Relaxed point defects in CdIn2GeN4 (Pmn21)

Each is one defect in a periodic cell, named by the atoms that it adds and removes. Nearby atoms may have rearranged, and its site needn't be the most stable one. Unless it was free, the lattice is the bulk crystal's, which may come from another functional.

One interstitial N atom (Cd8Ge8In16N33, charge -1), loosely relaxed in r2SCAN:
65
Lattice="6.9923 5.8776 -5.5826 6.9923 -5.8776 -5.5826 -6.9923 5.8776 -5.5826" pbc="T T T"
N 5.408 3.977 -14.555
N 8.479 3.926 -14.55
Ge 6.948 4.813 -13.915
N 6.953 4.696 -12.054
N 1.962 1.931 -11.848
N 5.001 1.911 -11.763
N 8.951 1.905 -11.781
N 1.922 7.79 -11.79
N 3.457 5.129 -11.693
Cd 0.023 0.963 -11.161
Ge 3.461 1.028 -11.157
In 1.717 3.971 -11.169
In 8.735 3.962 -11.157
Ge 3.466 6.931 -11.167
Cd 6.974 0.945 -11.145
Ge 10.498 1.067 -11.1
In 5.178 3.959 -11.141
In 1.73 9.824 -11.11
N 3.509 1.021 -9.3
N 3.487 7.116 -9.303
N 8.485 -1.874 -9.179
N 10.481 1.193 -9.239
N 1.038 3.838 -9.172
N 5.446 -1.921 -9.028
N 5.533 3.942 -9.022
N -1.758 4.014 -9.018
N 8.511 3.962 -9.014
N -0.005 0.724 -8.883
N 6.953 0.787 -8.888
N -0.081 6.683 -8.925
Cd 3.487 -1.024 -8.378
Ge 6.986 -1.03 -8.427
Cd 10.407 -0.927 -8.439
In 5.185 1.93 -8.367
In 8.698 1.927 -8.358
In -1.708 1.956 -8.385
Ge -0.245 4.897 -8.385
Ge 7.012 4.829 -8.335
Cd 3.777 5.126 -8.313
In 1.692 7.743 -8.342
In -1.781 7.829 -8.319
In 1.793 1.703 -8.241
N 2.185 3.756 -8.194
N 6.966 -1.144 -6.558
N 6.986 4.727 -6.466
N -0.136 4.798 -6.53
N 5.032 -3.938 -6.185
N -1.991 1.911 -6.235
N 4.966 1.917 -6.212
N 3.476 -0.764 -6.116
N 1.865 1.767 -6.057
N -3.556 5.107 -6.095
N 3.569 5.174 -6.012
In 1.766 3.954 -5.92
In 5.216 -1.89 -5.584
Cd 6.945 0.927 -5.62
In -1.814 3.957 -5.576
Cd -0.1 0.892 -5.53
Ge 3.462 1.015 -5.515
In 5.228 3.952 -5.535
N 3.491 1.151 -3.657
N -0.022 0.753 -3.261
In 1.707 1.99 -2.863
Cd 3.373 -0.905 -2.754
In -1.73 1.947 -2.747

One interstitial N atom (Cd8Ge8In16N33, charge -3), loosely relaxed in r2SCAN:
65
Lattice="6.9923 5.8776 -5.5826 6.9923 -5.8776 -5.5826 -6.9923 5.8776 -5.5826" pbc="T T T"
N 5.438 3.997 -14.632
N 8.442 3.85 -14.527
Ge 6.965 4.822 -13.901
N 6.924 4.705 -12.029
N 1.888 1.868 -11.853
N 5.087 1.865 -11.855
N 8.946 1.909 -11.786
N 3.487 5.246 -11.797
N 1.944 7.869 -11.753
Ge 3.487 6.971 -11.162
Cd 0.006 0.973 -11.107
Cd 6.969 0.971 -11.107
Ge 10.479 1.044 -11.138
In 8.701 3.957 -11.108
In 1.817 9.927 -11.065
Ge 3.487 1.219 -10.966
In 1.864 3.931 -11.036
In 5.111 3.929 -11.038
N 3.489 2.93 -9.948
N 10.478 1.184 -9.275
N 3.487 6.993 -9.275
N 3.483 0.562 -9.142
N 8.526 -1.879 -9.05
N -1.638 3.966 -8.961
N 8.615 3.968 -8.961
N 5.522 -2.027 -8.946
N 1.339 4.009 -8.885
N 5.639 4.009 -8.886
N -0.083 6.627 -8.927
N 0.02 0.756 -8.83
N 6.951 0.757 -8.83
In 1.895 1.919 -8.47
In 5.076 1.919 -8.472
Cd 10.478 -0.924 -8.413
Cd 3.49 4.815 -8.445
In 1.684 7.68 -8.353
In -1.759 7.838 -8.365
Ge 6.999 -1.056 -8.319
In -1.727 1.921 -8.32
In 8.7 1.922 -8.32
Ge -0.134 4.861 -8.289
Ge 7.111 4.861 -8.288
Cd -3.504 5.029 -8.316
Cd 3.486 -1.309 -8.202
N 7.042 -1.173 -6.447
N -0.072 4.778 -6.416
N 7.047 4.778 -6.414
N 1.963 1.912 -6.259
N 5.009 1.913 -6.261
N 5.019 -3.969 -6.202
N -1.963 1.992 -6.17
N 3.487 5.129 -6.12
N -3.505 5.222 -6.1
N 3.487 -0.79 -5.994
Cd -0.004 0.941 -5.622
Cd 6.976 0.942 -5.624
Ge 3.487 1.049 -5.585
In 1.727 3.962 -5.633
In 5.246 3.962 -5.633
In 5.265 -1.92 -5.525
In -1.835 4.05 -5.485
N 3.487 1.198 -3.727
N 0.065 0.751 -3.342
In -1.702 1.803 -2.769
In 1.741 1.962 -2.781

One interstitial N atom (Cd8Ge8In16N33, charge +2, atomic moments summing to 0.7 μB), loosely relaxed in r2SCAN:
65
Lattice="6.9923 5.8776 -5.5826 6.9923 -5.8776 -5.5826 -6.9923 5.8776 -5.5826" pbc="T T T"
N 5.445 3.955 -14.541
N 8.519 3.967 -14.537
Ge 6.982 4.809 -13.878
Cd 3.498 4.949 -13.925
N 2.191 1.714 -11.988
N 6.971 4.702 -12.019
N 5.073 1.912 -11.754
N 8.926 1.925 -11.754
N 1.959 7.791 -11.742
N 3.511 5.154 -11.649
N 1.332 2.115 -11.241
Cd 7.046 0.945 -11.097
Ge 10.436 1.067 -11.09
In 5.218 3.966 -11.087
In 8.738 3.961 -11.098
Ge 3.512 6.962 -11.094
In 1.756 9.832 -11.09
Ge 3.782 0.869 -11.013
In 1.683 4.437 -10.938
N 3.507 1.132 -9.23
N 10.482 1.161 -9.226
N 3.49 7.036 -9.231
N 8.528 -1.877 -8.974
N -1.523 3.969 -8.959
N 5.458 3.965 -8.955
N 5.463 -1.903 -8.928
N 1.557 4.019 -8.883
N 8.532 3.975 -8.948
N -0.007 6.638 -8.861
N -0.022 0.742 -8.813
N 6.993 0.771 -8.844
Cd -3.492 4.929 -8.353
Cd 3.48 -0.974 -8.3
Ge 6.992 -1.016 -8.313
In -1.758 1.944 -8.299
In 1.715 1.924 -8.349
In 5.272 1.928 -8.316
In 8.727 1.929 -8.307
Ge 6.995 4.824 -8.312
Ge -0.027 4.86 -8.277
Cd 3.556 4.976 -8.285
In -1.737 7.789 -8.331
In 1.725 7.796 -8.316
N 6.959 -1.082 -6.439
N 6.974 4.683 -6.44
N -0.018 4.759 -6.422
N 4.958 -3.93 -6.18
N -1.952 1.914 -6.164
N 1.943 1.918 -6.167
N 4.997 1.905 -6.195
N 3.48 -0.77 -6.058
N -3.456 5.054 -6.061
N 3.503 5.147 -6.039
Cd -0.024 0.901 -5.598
Ge 3.484 1.02 -5.555
In 1.765 4.001 -5.575
In 5.222 -1.904 -5.516
Cd 6.938 1.049 -5.543
In -1.712 3.91 -5.484
In 5.179 3.905 -5.518
Cd 6.542 -5.189 -5.401
N 3.51 1.131 -3.683
N -0.04 0.742 -3.276
In 1.672 1.919 -3.094
In -1.749 1.928 -2.728

One interstitial N atom (Cd8Ge8In16N33, charge -2, atomic moments summing to 0.8 μB), loosely relaxed in r2SCAN:
65
Lattice="6.9923 5.8776 -5.5826 6.9923 -5.8776 -5.5826 -6.9923 5.8776 -5.5826" pbc="T T T"
N 5.445 4.006 -14.623
N 8.475 3.887 -14.539
Ge 6.976 4.832 -13.908
N 6.941 4.705 -12.038
N 1.897 1.873 -11.858
N 5.077 1.872 -11.859
N 8.948 1.91 -11.777
N 1.953 7.828 -11.756
N 3.487 5.168 -11.721
Cd 0.001 0.959 -11.121
Cd 6.972 0.959 -11.12
Ge 10.479 1.041 -11.13
In 8.714 3.959 -11.11
Ge 3.488 6.933 -11.14
In 1.806 9.891 -11.091
Ge 3.487 1.173 -11.045
In 1.819 3.907 -11.039
In 5.155 3.906 -11.039
N 3.487 2.835 -9.859
N 10.48 1.163 -9.263
N 3.488 6.996 -9.261
N 3.486 0.656 -9.187
N 5.491 -1.991 -8.957
N 8.521 -1.871 -9.04
N -1.629 3.972 -8.962
N 8.603 3.971 -8.963
N 1.354 4.028 -8.905
N 5.621 4.027 -8.906
N -0.071 6.646 -8.917
N 0.018 0.764 -8.842
N 6.956 0.764 -8.841
Cd 10.479 -0.932 -8.376
In 1.837 1.939 -8.44
In 5.136 1.938 -8.439
Cd 3.487 4.835 -8.422
In -1.756 7.845 -8.377
Ge 6.99 -1.046 -8.324
In -1.732 1.923 -8.326
In 8.707 1.922 -8.326
Ge -0.127 4.875 -8.299
Ge 7.102 4.874 -8.299
Cd -3.506 5.022 -8.329
In 1.693 7.708 -8.346
Cd 3.487 -1.253 -8.217
N 7.024 -1.173 -6.455
N -0.069 4.768 -6.428
N 7.043 4.766 -6.429
N 1.96 1.919 -6.253
N 5.012 1.919 -6.253
N 5.019 -3.967 -6.195
N -1.971 1.951 -6.174
N 3.487 5.129 -6.115
N -3.506 5.193 -6.099
N 3.486 -0.775 -6.017
Cd -0.003 0.933 -5.613
Cd 6.976 0.934 -5.615
Ge 3.486 1.057 -5.584
In 1.73 3.97 -5.619
In 5.243 3.971 -5.619
In 5.252 -1.917 -5.526
In -1.824 4.014 -5.51
N 3.487 1.199 -3.726
N 0.054 0.767 -3.334
In -1.71 1.83 -2.763
In 1.737 1.968 -2.794

One interstitial Cd atom (Cd9Ge8In16N32, charge +2), loosely relaxed in r2SCAN:
65
Lattice="6.9923 5.8776 -5.5826 6.9923 -5.8776 -5.5826 -6.9923 5.8776 -5.5826" pbc="T T T"
N 5.487 3.952 -14.564
N 8.53 3.952 -14.563
Ge 7.009 4.844 -13.929
N 7.008 4.77 -12.06
N 5.015 1.904 -11.764
N 8.997 1.904 -11.764
N 2.002 7.74 -11.763
N 1.925 1.965 -11.741
N 3.654 5.205 -11.729
In 5.284 3.94 -11.159
In 8.731 3.939 -11.157
In 1.959 4.142 -11.245
Cd 7.008 0.975 -11.119
Ge 3.475 1.064 -11.103
Ge 10.537 1.062 -11.105
Cd 0.013 6.833 -11.128
Ge 3.544 6.951 -11.077
In 1.813 9.763 -11.11
Cd 0.027 2.607 -10.201
N 3.508 1.147 -9.241
N 10.508 1.148 -9.243
N 3.504 6.993 -9.218
N -1.493 3.938 -9.008
N 1.526 3.942 -9.005
N 5.451 3.915 -9.027
N 8.563 3.914 -9.026
N 5.469 -1.903 -8.936
N 8.545 -1.904 -8.935
N 7.007 0.737 -8.851
N 0.016 6.649 -8.865
N 0.017 0.798 -8.808
Cd 3.477 -0.945 -8.407
Cd 10.538 -0.944 -8.413
Ge 7.007 4.715 -8.407
Ge 7.007 -1.045 -8.298
In 5.279 1.888 -8.327
In 8.737 1.886 -8.326
Cd -3.504 4.912 -8.339
Ge 0.014 4.885 -8.297
Cd 3.534 4.913 -8.339
In -1.717 7.787 -8.317
In 1.749 7.787 -8.317
In -1.817 1.874 -8.169
In 1.85 1.873 -8.165
N 7.005 4.386 -6.556
N 7.007 -1.171 -6.416
N 0.013 4.769 -6.445
N 5.092 -3.918 -6.162
N 5.017 1.861 -6.18
N 3.372 -0.677 -6.142
N -1.92 1.981 -6.063
N 1.949 1.977 -6.061
N -3.516 5.144 -6.075
N 3.54 5.141 -6.073
Cd 7.004 -5.327 -6.04
In 5.065 -1.749 -5.658
Cd 0.014 0.934 -5.492
Ge 3.479 1.07 -5.493
In 5.204 3.885 -5.528
In -1.746 4.047 -5.502
In 1.771 4.043 -5.501
N 3.52 1.115 -3.633
N 0.016 0.698 -3.175
In -1.729 1.923 -2.77
In 1.76 1.923 -2.769

One interstitial Ge atom (Cd8Ge9In16N32, charge +4), loosely relaxed in r2SCAN:
65
Lattice="6.9923 5.8776 -5.5826 6.9923 -5.8776 -5.5826 -6.9923 5.8776 -5.5826" pbc="T T T"
N 8.54 3.979 -14.659
N 5.448 3.985 -14.583
Ge 6.942 4.75 -13.859
Cd 3.513 4.938 -13.901
N 7 4.749 -12.027
N 1.946 7.576 -11.863
N 5.092 1.937 -11.79
N 1.942 1.998 -11.79
N 8.968 1.951 -11.768
N 3.53 5.093 -11.653
In 1.576 9.54 -11.45
Ge 10.505 1.054 -11.154
Ge 3.522 1.25 -11.23
Cd 7.021 0.95 -11.149
In 1.741 4.041 -11.138
In 5.246 3.984 -11.104
In 8.726 3.956 -11.055
Ge 3.528 6.876 -11.148
Ge 2.112 -0.213 -9.655
N 10.57 1.125 -9.289
N 3.528 7.051 -9.296
N 3.365 1.165 -9.24
N 5.536 -1.972 -9.024
N 0.417 0.606 -8.99
N 5.426 3.907 -8.973
N 1.503 4.076 -8.99
N 8.562 -1.888 -8.928
N 6.951 0.718 -8.894
N 8.509 3.899 -8.885
N -1.544 3.997 -8.885
N 0.017 6.697 -8.853
In 8.74 1.786 -8.434
Cd 3.512 4.978 -8.377
In -1.72 7.822 -8.363
Ge 7.021 -1.058 -8.317
In -1.716 1.939 -8.35
In 5.28 1.888 -8.288
Ge 6.947 4.804 -8.341
Ge -0.01 4.914 -8.286
In 1.801 7.752 -8.328
In 1.765 2.203 -8.123
Cd 3.928 -1.12 -7.941
N 6.94 -1.155 -6.457
N 6.912 4.757 -6.469
N -0.066 4.75 -6.432
N 5.024 -3.928 -6.214
N -1.966 1.932 -6.227
N 4.997 1.917 -6.158
N 3.449 5.151 -6.121
N 1.945 1.977 -6.047
N 3.476 -0.747 -5.906
Cd 6.948 -4.88 -5.713
N -3.792 5.209 -5.678
In 5.149 3.988 -5.563
Cd 6.927 0.89 -5.535
Cd -0.014 0.97 -5.547
Ge 3.481 1.075 -5.457
In -1.833 3.981 -5.538
In 1.721 4.06 -5.469
In 5.263 -1.939 -5.429
N 3.5 1.131 -3.59
N 0.014 0.709 -3.302
Cd 3.444 -0.96 -2.816
In -1.7 1.869 -2.779
In 1.71 1.934 -2.784

One interstitial Ge atom (Cd8Ge9In16N32, charge +2), loosely relaxed in r2SCAN:
65
Lattice="6.9923 5.8776 -5.5826 6.9923 -5.8776 -5.5826 -6.9923 5.8776 -5.5826" pbc="T T T"
N 5.547 3.976 -14.547
N 8.592 3.962 -14.536
Cd 3.579 4.952 -14.013
Ge 7.081 4.864 -13.914
N 7.033 4.8 -12.051
N 8.814 1.903 -11.76
N 3.649 5.216 -11.761
N 1.984 7.827 -11.791
N 5.041 1.931 -11.741
N 2.001 2.015 -11.575
In 1.901 4.231 -11.307
Ge 10.36 1.068 -11.168
In 5.296 3.971 -11.155
In 8.772 3.962 -11.154
Ge 3.515 6.976 -11.157
Cd 6.944 0.904 -11.126
Cd 0.02 6.865 -11.139
In 1.786 9.869 -11.096
Ge 3.545 1.075 -11.033
Ge 0.498 2.199 -10.249
N 10.536 1.159 -9.302
N 3.435 6.941 -9.298
N 3.589 1.119 -9.171
N 1.4 3.721 -9.142
N 5.501 -1.858 -9.039
N 5.452 3.934 -9.009
N 8.55 3.953 -9.013
N 8.567 -1.921 -8.869
N 7.058 0.75 -8.873
N -1.588 3.962 -8.938
N 0.031 6.579 -8.89
N 0.19 0.862 -8.759
In 8.776 1.918 -8.353
Ge 7.006 4.752 -8.385
Cd 3.507 4.896 -8.369
Cd 3.557 -0.967 -8.296
Ge 7.013 -1.025 -8.314
In -1.729 1.912 -8.279
In 5.355 1.898 -8.3
Ge -0.023 4.793 -8.346
Cd -3.52 4.942 -8.316
In -1.67 7.784 -8.29
In 1.727 7.778 -8.327
In 2.018 1.86 -8.006
N 6.987 -1.1 -6.452
N 6.979 4.536 -6.505
N 0.063 4.697 -6.492
N 4.71 -3.829 -6.418
N 5.015 1.87 -6.153
N -1.926 1.971 -6.136
N 3.488 5.121 -6.099
N -3.513 5.187 -6.051
N 3.513 -0.748 -6.024
N 1.985 1.922 -5.945
In -1.752 4.048 -5.597
In 5.238 -1.934 -5.527
Cd 0 0.95 -5.484
In 5.183 3.864 -5.497
Ge 3.532 1.008 -5.402
In 1.76 3.993 -5.431
N 3.526 1.17 -3.548
N -0.022 0.742 -3.151
In -1.822 1.995 -2.954
In 1.737 1.904 -2.645
Cd -0.693 0.632 -0.617

One interstitial Ge atom (Cd8Ge9In16N32, charge +3, atomic moments summing to 0.8 μB), loosely relaxed in r2SCAN:
65
Lattice="6.9923 5.8776 -5.5826 6.9923 -5.8776 -5.5826 -6.9923 5.8776 -5.5826" pbc="T T T"
N 8.529 4.123 -14.559
N 5.432 3.953 -14.528
Cd 3.5 4.959 -13.894
Ge 6.873 4.744 -13.727
N 6.97 4.676 -11.916
N 1.985 1.944 -11.815
N 8.971 1.929 -11.779
N 1.96 7.677 -11.826
N 5.066 1.906 -11.74
N 3.513 5.111 -11.645
In 1.784 9.692 -11.381
Cd 7.022 0.936 -11.153
Ge 3.53 1.056 -11.24
In 1.763 3.985 -11.152
Ge 10.508 1.056 -11.136
In 5.184 3.937 -11.062
In 8.767 3.939 -11.056
Cd -0.022 6.799 -11.133
Ge 3.524 6.901 -11.148
Ge 1.658 0.034 -9.682
N 3.272 1.044 -9.268
N 10.539 1.147 -9.271
N 3.494 7.078 -9.29
N 5.519 -1.945 -9.022
N -1.493 3.984 -8.951
N 1.553 4.078 -9.007
N 8.555 -1.894 -8.923
N 6.947 0.727 -8.889
N 5.407 3.901 -8.943
N 8.524 3.913 -8.921
N 0.014 6.697 -8.862
N 0.165 0.711 -8.689
In 8.722 1.831 -8.397
In -1.711 1.945 -8.352
Cd -3.487 4.909 -8.371
Ge 7.009 -1.055 -8.315
In 5.245 1.868 -8.301
Ge 6.963 4.77 -8.341
Ge 0.016 4.903 -8.318
Cd 3.526 5.019 -8.342
In -1.739 7.781 -8.314
In 1.767 7.799 -8.335
Cd 3.742 -1.067 -8.141
In 1.781 2.254 -8.055
N 6.98 -1.146 -6.455
N 0.036 4.733 -6.464
N 6.964 4.677 -6.47
N 5.012 -3.917 -6.226
N -1.939 1.899 -6.217
N 5.006 1.902 -6.173
N -3.485 5.103 -6.066
N 3.518 5.143 -6.083
N 3.487 -0.757 -5.996
N 1.956 1.96 -6.009
Cd 6.918 -4.896 -5.886
In -1.726 3.952 -5.577
In 5.257 -1.905 -5.492
Cd -0.013 0.928 -5.524
Ge 3.503 1.041 -5.475
In 5.211 3.952 -5.526
In 1.782 4.061 -5.451
N 3.512 1.117 -3.62
N -0.009 0.703 -3.253
In -1.726 1.908 -2.805
In 1.731 1.914 -2.811

One interstitial In atom (Cd8Ge8In17N32, charge +3), loosely relaxed in r2SCAN:
65
Lattice="6.9923 5.8776 -5.5826 6.9923 -5.8776 -5.5826 -6.9923 5.8776 -5.5826" pbc="T T T"
N 5.492 3.963 -14.576
N 8.524 3.962 -14.576
Ge 7.008 4.87 -13.962
N 7.008 4.815 -12.092
N 5.002 1.91 -11.764
N 9.011 1.91 -11.764
N 2.002 7.723 -11.757
N 1.887 1.986 -11.696
N 3.699 5.233 -11.745
In 2.019 4.183 -11.266
In 5.308 3.945 -11.172
In 8.707 3.945 -11.172
Cd 7.008 0.977 -11.106
Ge 3.468 1.068 -11.092
Ge 10.545 1.067 -11.092
Cd 0.013 6.819 -11.126
Ge 3.553 6.964 -11.062
In 1.818 9.75 -11.119
In 0.022 2.628 -10.249
N 3.505 1.147 -9.235
N 10.511 1.147 -9.235
N 3.501 6.982 -9.201
N -1.445 3.886 -9.062
N 1.476 3.889 -9.061
N 5.449 3.901 -9.04
N 8.565 3.901 -9.039
N 5.465 -1.911 -8.916
N 8.551 -1.911 -8.916
N 0.016 0.859 -8.858
N 0.015 6.644 -8.867
N 7.008 0.713 -8.822
Cd 3.467 -0.947 -8.423
Cd 10.547 -0.947 -8.424
Ge 7.007 4.694 -8.419
Ge 7.008 -1.07 -8.274
In 5.281 1.877 -8.323
In 8.735 1.876 -8.323
Cd -3.507 4.899 -8.344
Ge 0.014 4.886 -8.299
Cd 3.537 4.898 -8.344
In -1.712 7.795 -8.316
In 1.743 7.795 -8.317
In -1.836 1.865 -8.134
In 1.867 1.864 -8.133
N 7.006 4.348 -6.568
N 0.014 4.773 -6.451
N 7.006 -1.25 -6.373
N 3.325 -0.647 -6.16
N 5.019 1.845 -6.174
N 5.134 -3.895 -6.114
N -3.52 5.152 -6.082
N 3.546 5.151 -6.082
N -1.916 2.004 -6.04
N 1.945 2.003 -6.04
In 5.003 -1.701 -5.681
Cd 0.015 0.951 -5.47
Ge 3.469 1.086 -5.479
In 5.201 3.872 -5.537
In -1.743 4.068 -5.485
In 1.77 4.066 -5.484
N 3.522 1.105 -3.617
N 0.016 0.688 -3.15
In -1.73 1.918 -2.757
In 1.761 1.918 -2.757
Cd 0.012 0.504 -0.5

One interstitial In atom (Cd8Ge8In17N32, charge +1), loosely relaxed in r2SCAN:
65
Lattice="6.9923 5.8776 -5.5826 6.9923 -5.8776 -5.5826 -6.9923 5.8776 -5.5826" pbc="T T T"
N 5.499 3.992 -14.553
N 8.517 3.992 -14.552
Cd 3.53 4.934 -13.972
Ge 7.008 4.858 -13.846
N 7.007 4.656 -11.998
N 2.061 1.98 -11.891
N 5.062 1.897 -11.753
N 8.95 1.896 -11.753
N 1.979 7.797 -11.78
N 3.569 5.184 -11.708
In 1.857 4.042 -11.252
Cd 7.006 0.962 -11.138
Ge 3.505 1.067 -11.146
Ge 10.507 1.066 -11.148
In 5.225 3.937 -11.142
In 8.789 3.936 -11.14
Cd 0.015 6.861 -11.13
Ge 3.458 6.929 -11.062
In 1.786 9.832 -11.111
In 0.016 2.296 -9.979
N 3.515 1.149 -9.264
N 10.5 1.148 -9.266
N 3.419 6.96 -9.217
N 5.473 -1.882 -8.959
N 8.542 -1.883 -8.957
N -1.471 3.875 -9.015
N 1.504 3.876 -9.012
N 5.437 3.919 -9.016
N 8.579 3.92 -9.015
N 7.008 0.739 -8.892
N 0.016 6.624 -8.876
Cd 3.492 -0.943 -8.387
Ge 7.008 4.71 -8.433
Ge 7.008 -1.03 -8.312
N 0.017 0.866 -8.339
In 5.298 1.885 -8.34
In 8.718 1.886 -8.34
Cd -3.472 4.899 -8.345
Ge 0.016 4.854 -8.31
Cd 3.505 4.899 -8.344
In -1.682 7.814 -8.298
In 1.714 7.813 -8.299
In -1.943 1.897 -8.051
In 1.974 1.898 -8.048
N 7.006 4.489 -6.563
N 7.007 -1.085 -6.45
N 0.015 4.738 -6.463
N 4.955 -3.9 -6.318
N 5.043 1.918 -6.197
N 3.453 -0.696 -6.122
N -3.505 5.145 -6.082
N 3.533 5.144 -6.081
N -1.975 1.964 -5.962
N 2.006 1.964 -5.959
In 5.166 -1.839 -5.672
Cd 0.016 0.897 -5.593
Ge 3.564 1.05 -5.476
In 5.234 3.954 -5.529
In -1.751 4.057 -5.506
In 1.779 4.056 -5.504
N 3.604 1.084 -3.631
N 0.015 0.706 -3.228
In -1.788 1.934 -2.897
In 1.818 1.932 -2.89
Cd 0.007 0.764 -0.786

One interstitial In atom (Cd8Ge8In17N32, charge +2, atomic moments summing to 0.7 μB), loosely relaxed in r2SCAN:
65
Lattice="6.9923 5.8776 -5.5826 6.9923 -5.8776 -5.5826 -6.9923 5.8776 -5.5826" pbc="T T T"
N 5.495 3.966 -14.567
N 8.521 3.965 -14.566
Cd 3.55 4.929 -13.998
Ge 7.008 4.866 -13.928
N 7.007 4.775 -12.063
N 5.008 1.907 -11.763
N 9.003 1.906 -11.763
N 2.002 7.748 -11.762
N 1.911 1.985 -11.725
N 3.664 5.225 -11.737
In 1.968 4.164 -11.263
In 5.281 3.942 -11.169
In 8.733 3.941 -11.168
Cd 7.006 0.983 -11.122
Ge 3.471 1.07 -11.099
Ge 10.54 1.068 -11.1
Cd 0.014 6.843 -11.131
Ge 3.531 6.958 -11.058
In 1.807 9.776 -11.112
In 0.026 2.508 -10.175
N 3.505 1.146 -9.237
N 10.511 1.145 -9.238
N 3.48 6.972 -9.2
N -1.442 3.873 -9.056
N 1.477 3.876 -9.053
N 5.442 3.903 -9.04
N 8.574 3.903 -9.039
N 5.469 -1.897 -8.93
N 8.546 -1.899 -8.927
N 7.008 0.729 -8.852
N 0.015 6.635 -8.874
N 0.018 0.861 -8.717
Cd 3.473 -0.948 -8.412
Ge 7.008 4.681 -8.434
Ge 7.008 -1.047 -8.287
In 5.284 1.879 -8.326
In 8.733 1.879 -8.326
Cd -3.491 4.89 -8.344
Ge 0.015 4.874 -8.304
Cd 3.523 4.891 -8.344
In -1.703 7.796 -8.31
In 1.734 7.795 -8.311
In -1.857 1.868 -8.103
In 1.893 1.868 -8.098
N 7.005 4.362 -6.575
N 0.015 4.767 -6.456
N 7.006 -1.18 -6.403
N 3.361 -0.657 -6.151
N 5.019 1.868 -6.179
N 5.104 -3.897 -6.149
N -3.52 5.155 -6.083
N 3.546 5.152 -6.083
N -1.928 1.996 -6.011
N 1.958 1.993 -6.006
In 5.055 -1.724 -5.677
Cd 0.014 0.939 -5.495
Ge 3.493 1.076 -5.471
In 5.211 3.895 -5.53
In -1.747 4.071 -5.492
In 1.774 4.069 -5.489
N 3.543 1.094 -3.614
N 0.015 0.686 -3.163
In -1.748 1.93 -2.794
In 1.777 1.928 -2.789
Cd 0.002 0.565 -0.653

N in place of one Cd atom (Cd7Ge8In16N33, charge +1), loosely relaxed in r2SCAN:
64
Lattice="6.9923 5.8776 -5.5826 6.9923 -5.8776 -5.5826 -6.9923 5.8776 -5.5826" pbc="T T T"
N 5.402 3.877 -14.507
N 8.589 3.879 -14.507
Ge 6.995 4.658 -13.99
Cd 3.452 4.929 -13.893
N 6.994 4.819 -12.123
N 2.126 1.987 -11.806
N 1.958 7.837 -11.766
N 5.118 1.923 -11.725
N 8.871 1.923 -11.725
N 3.49 5.139 -11.64
In 1.744 3.931 -11.156
Cd 6.995 0.897 -11.111
Ge 3.548 1.07 -11.135
Ge 10.443 1.071 -11.134
In 5.241 3.993 -11.148
In 8.746 3.992 -11.147
Cd 0.002 6.81 -11.135
Ge 3.506 6.933 -11.138
In 1.879 9.845 -11.036
N -0.002 0.426 -10.856
N -0.002 0.434 -9.505
N 3.532 1.122 -9.254
N 10.458 1.124 -9.253
N 3.529 7.041 -9.276
N 5.469 -1.913 -8.994
N 8.521 -1.914 -8.994
N -1.523 3.965 -9.002
N 1.53 3.965 -9.002
N 5.49 4.017 -8.893
N 8.499 4.016 -8.892
N 0.004 6.61 -8.877
N 6.994 0.764 -8.846
In -1.795 1.955 -8.427
In 1.8 1.954 -8.428
Cd -3.484 4.964 -8.368
Cd 3.49 4.964 -8.367
Ge 6.995 -1.04 -8.338
Cd 3.546 -0.95 -8.308
In 5.279 1.931 -8.328
In 8.709 1.93 -8.327
Ge 0.004 4.825 -8.336
Ge 6.995 4.967 -8.347
In -1.754 7.715 -8.299
In 1.761 7.716 -8.299
N 6.995 -1.126 -6.471
N 0.003 4.713 -6.477
N -1.948 1.906 -6.27
N 1.952 1.904 -6.269
N 4.872 -3.891 -6.224
N 5.037 1.959 -6.184
N 3.507 -0.741 -6.054
N -3.459 5.14 -6.093
N 3.463 5.14 -6.091
N 6.992 5.121 -5.951
In 5.255 -1.948 -5.572
Cd 0.001 0.994 -5.572
Ge 3.491 1.054 -5.554
In -1.74 3.948 -5.553
In 1.745 3.947 -5.553
In 5.116 3.967 -5.453
N 3.469 1.163 -3.693
N 0.003 0.829 -3.307
In -1.732 1.936 -2.688
In 1.738 1.935 -2.688

N in place of one Cd atom (Cd7Ge8In16N33, charge +3), loosely relaxed in r2SCAN:
64
Lattice="6.9923 5.8776 -5.5826 6.9923 -5.8776 -5.5826 -6.9923 5.8776 -5.5826" pbc="T T T"
N 5.424 3.95 -14.477
N 8.502 3.971 -14.497
Ge 6.963 4.849 -13.866
Cd 3.451 4.904 -13.842
N 6.976 4.674 -11.991
N 1.998 1.938 -11.769
N 9.019 1.948 -11.78
N 5.067 1.927 -11.732
N 1.926 7.924 -11.71
N 3.432 5.18 -11.616
Cd 6.957 0.955 -11.111
Ge 3.49 1.103 -11.122
In 1.733 3.911 -11.107
In 5.158 3.98 -11.147
In 8.764 3.978 -11.117
Cd 0.043 6.856 -11.113
Ge 3.461 6.973 -11.112
In 1.844 9.953 -10.994
Ge 10.164 0.84 -10.94
N 3.51 1.149 -9.256
N 10.451 1.151 -9.187
N 3.482 7.043 -9.228
N 8.511 -1.911 -8.993
N 5.444 -1.846 -8.992
N 1.524 3.958 -8.963
N 7.012 0.781 -8.856
N -1.553 3.962 -8.937
N 5.424 3.991 -8.943
N 8.523 3.982 -8.932
N -0.005 6.621 -8.862
N -0.042 0.725 -8.799
Ge 6.972 4.892 -8.627
In 1.69 1.874 -8.451
Cd 3.444 4.946 -8.371
Ge 7.004 -1.018 -8.342
Cd 3.486 -0.906 -8.335
In -1.707 1.898 -8.337
In 5.248 1.913 -8.347
In 8.689 1.951 -8.252
Ge 0.018 4.833 -8.315
Cd -3.509 4.991 -8.341
In -1.73 7.762 -8.283
In 1.708 7.793 -8.341
N 7.011 -1.119 -6.476
N 0 4.774 -6.452
N 1.991 1.895 -6.268
N 6.869 5.15 -6.306
N 5.785 -4.51 -6.199
N 5.06 1.905 -6.195
N 6.378 6.255 -6.169
N 3.495 -0.755 -6.073
N -1.988 1.96 -6.15
N 3.468 5.081 -6.075
N -3.515 5.185 -6.104
Cd 0.021 0.946 -5.743
In -1.788 4.036 -5.598
Ge 3.483 1.063 -5.546
In 1.677 3.863 -5.549
In 5.301 -1.612 -5.43
In 5.05 3.844 -5.374
N 3.508 1.176 -3.69
N 0.061 0.796 -3.386
In -1.657 1.966 -3.133
In 1.776 1.937 -2.691
